Relaxed structures: Na4MnN2S

Hydrostatic pressure was applied to Na4MnN2S. The atoms and the lattice relaxed at each pressure.

Na4MnN2S (P4/mmm), at 1.5 GPa, relaxed in r2SCAN (VASP):
{"group": "P4/mmm", "cell": {"a": 3.697, "c": 8.582}, "sites": [["Mn", "1d", 0.5, 0.5, 0.5], ["N", "2e", 0, 0.5, 0.5], ["Na", "2g", 0, 0, 0.3269], ["Na", "2h", 0.5, 0.5, 0.143], ["S", "1a", 0, 0, 0]]}

Na4MnN2S (P4/mmm), at 1.5 GPa, relaxed in PBEsol (VASP):
{"group": "P4/mmm", "cell": {"a": 3.679, "c": 8.703}, "sites": [["Mn", "1d", 0.5, 0.5, 0.5], ["N", "2e", 0, 0.5, 0.5], ["Na", "2g", 0, 0, 0.3246], ["Na", "2h", 0.5, 0.5, 0.1425], ["S", "1a", 0, 0, 0]]}

Na4MnN2S (P4/mmm), at 3 GPa, relaxed in r2SCAN (VASP):
{"group": "P4/mmm", "cell": {"a": 3.682, "c": 8.487}, "sites": [["Mn", "1d", 0.5, 0.5, 0.5], ["N", "2e", 0, 0.5, 0.5], ["Na", "2g", 0, 0, 0.3262], ["Na", "2h", 0.5, 0.5, 0.1434], ["S", "1a", 0, 0, 0]]}

Na4MnN2S (P4/mmm), at 3 GPa, relaxed in PBEsol (VASP):
{"group": "P4/mmm", "cell": {"a": 3.665, "c": 8.574}, "sites": [["Mn", "1d", 0.5, 0.5, 0.5], ["N", "2e", 0, 0.5, 0.5], ["Na", "2g", 0, 0, 0.3232], ["Na", "2h", 0.5, 0.5, 0.1439], ["S", "1a", 0, 0, 0]]}

Na4MnN2S (P4/mmm), at 4.5 GPa, relaxed in r2SCAN (VASP):
{"group": "P4/mmm", "cell": {"a": 3.669, "c": 8.382}, "sites": [["Mn", "1d", 0.5, 0.5, 0.5], ["N", "2e", 0, 0.5, 0.5], ["Na", "2g", 0, 0, 0.3246], ["Na", "2h", 0.5, 0.5, 0.1445], ["S", "1a", 0, 0, 0]]}

Na4MnN2S (P4/mmm), at 4.5 GPa, relaxed in PBEsol (VASP):
{"group": "P4/mmm", "cell": {"a": 3.652, "c": 8.466}, "sites": [["Mn", "1d", 0.5, 0.5, 0.5], ["N", "2e", 0, 0.5, 0.5], ["Na", "2g", 0, 0, 0.3222], ["Na", "2h", 0.5, 0.5, 0.1449], ["S", "1a", 0, 0, 0]]}

Na4MnN2S (P4/mmm), at 6 GPa, relaxed in r2SCAN (VASP) (doubtful):
{"group": "P4/mmm", "cell": {"a": 3.658, "c": 8.297}, "sites": [["Mn", "1d", 0.5, 0.5, 0.5], ["N", "2e", 0, 0.5, 0.5], ["Na", "2g", 0, 0, 0.3237], ["Na", "2h", 0.5, 0.5, 0.1455], ["S", "1a", 0, 0, 0]]}

Na4MnN2S (P4/mmm), at 6 GPa, relaxed in PBEsol (VASP):
{"group": "P4/mmm", "cell": {"a": 3.639, "c": 8.372}, "sites": [["Mn", "1d", 0.5, 0.5, 0.5], ["N", "2e", 0, 0.5, 0.5], ["Na", "2g", 0, 0, 0.3213], ["Na", "2h", 0.5, 0.5, 0.1458], ["S", "1a", 0, 0, 0]]}
